Relaxed crystal structures

Y12Al3O5 (Ia-3d), relaxed in r2SCAN:
{"group": "Ia-3d", "cell": {"a": 15.374}, "sites": [["Y", "96h", 0.0379, 0.0516, 0.6493], ["Al", "24c", 0.125, 0, 0.25], ["O", "16a", 0, 0, 0], ["O", "24d", 0.375, 0, 0.25]]}

CuAl2O4 (Fd-3m), relaxed in r2SCAN:
{"group": "Fd-3m", "origin": 2, "cell": {"a": 8.081}, "sites": [["Cu", "8a", 0.125, 0.125, 0.125], ["Al", "16d", 0.5, 0.5, 0.5], ["O", "32e", 0.2643, 0.2643, 0.2643]]}

Fe2AlO4 (Fd-3m), relaxed in r2SCAN:
{"group": "Fd-3m", "origin": 2, "cell": {"a": 8.266}, "sites": [["Fe", "16c", 0, 0, 0], ["Al", "8b", 0.375, 0.375, 0.375], ["O", "32e", 0.2503, 0.2503, 0.2503]]}

Ca2MnAlO5 (Ima2), relaxed in r2SCAN:
{"group": "Ima2", "cell": {"a": 14.661, "b": 5.543, "c": 5.276}, "sites": [["Ca", "8c", 0.1104, 0.0294, 0], ["Mn", "4a", 0, 0, 0.4904], ["Al", "4b", 0.25, 0.5738, 0.0318], ["O", "4b", 0.25, 0.6437, 0.3655], ["O", "8c", 0.0131, 0.7465, 0.2419], ["O", "8c", 0.1474, 0.0698, 0.4619]]}

FeAl2O4 (Fd-3m), relaxed in r2SCAN:
{"group": "Fd-3m", "origin": 2, "cell": {"a": 8.135}, "sites": [["Fe", "8a", 0.125, 0.125, 0.125], ["Al", "16d", 0.5, 0.5, 0.5], ["O", "32e", 0.2652, 0.2652, 0.2652]]}

CdNiAlO4 (C2/c), relaxed in r2SCAN:
{"group": "C2/c", "cell": {"a": 8.285, "b": 8.152, "c": 5.913, "beta": 131.63}, "sites": [["Cd", "4e", 0, 0.3912, 0.25], ["Ni", "4c", 0.25, 0.25, 0], ["Al", "4a", 0, 0, 0], ["O", "8f", 0.0133, 0.2301, 0.9808], ["O", "8f", 0.2023, 0.0168, 0.9384]]}

NiGaAlO4 (Imma), relaxed in r2SCAN:
{"group": "Imma", "cell": {"a": 5.695, "b": 5.791, "c": 8.173}, "sites": [["Ni", "4c", 0.25, 0.25, 0.25], ["Ga", "4e", 0, 0.25, 0.633], ["Al", "4a", 0, 0, 0], ["O", "8h", 0, 0.0048, 0.2302], ["O", "8i", 0.2281, 0.25, 0.9992]]}

MgGaAlO4 (Imma), relaxed in r2SCAN:
{"group": "Imma", "cell": {"a": 5.724, "b": 5.784, "c": 8.156}, "sites": [["Mg", "4c", 0.25, 0.25, 0.25], ["Ga", "4e", 0, 0.25, 0.635], ["Al", "4a", 0, 0, 0], ["O", "8h", 0, 0.0073, 0.2308], ["O", "8i", 0.2289, 0.25, 0.9993]]}

Ni2AlO4 (Fd-3m), relaxed in r2SCAN:
{"group": "Fd-3m", "origin": 2, "cell": {"a": 8.091}, "sites": [["Ni", "16c", 0, 0, 0], ["Al", "8b", 0.375, 0.375, 0.375], ["O", "32e", 0.2468, 0.2468, 0.2468]]}

Ni3AlO6 (P-3m1), relaxed in r2SCAN:
{"group": "P-3m1", "cell": {"a": 5.671, "c": 14.074}, "sites": [["Ni", "1a", 0, 0, 0], ["Ni", "2d", "1/3", "2/3", 0.3268], ["Ni", "3f", 0.5, 0, 0.5], ["Ni", "6i", 0.17, 0.83, 0.1659], ["Al", "2c", 0, 0, 0.3696], ["Al", "2d", "1/3", "2/3", 0.9466], ["O", "2c", 0, 0, 0.2465], ["O", "2d", "1/3", "2/3", 0.0719], ["O", "2d", "1/3", "2/3", 0.5591], ["O", "6i", 0.1593, 0.8407, 0.9073], ["O", "6i", 0.1737, 0.8263, 0.4124], ["O", "6i", 0.4781, 0.5219, 0.2392]]}

Ca2NiAlO5 (Ima2), relaxed in r2SCAN:
{"group": "Ima2", "cell": {"a": 14.244, "b": 5.557, "c": 5.212}, "sites": [["Ca", "8c", 0.1074, 0.0321, 0], ["Ni", "4a", 0, 0, 0.4896], ["Al", "4b", 0.25, 0.5786, 0.0403], ["O", "4b", 0.25, 0.6405, 0.3771], ["O", "8c", 0.0172, 0.7455, 0.2435], ["O", "8c", 0.1443, 0.0673, 0.4706]]}
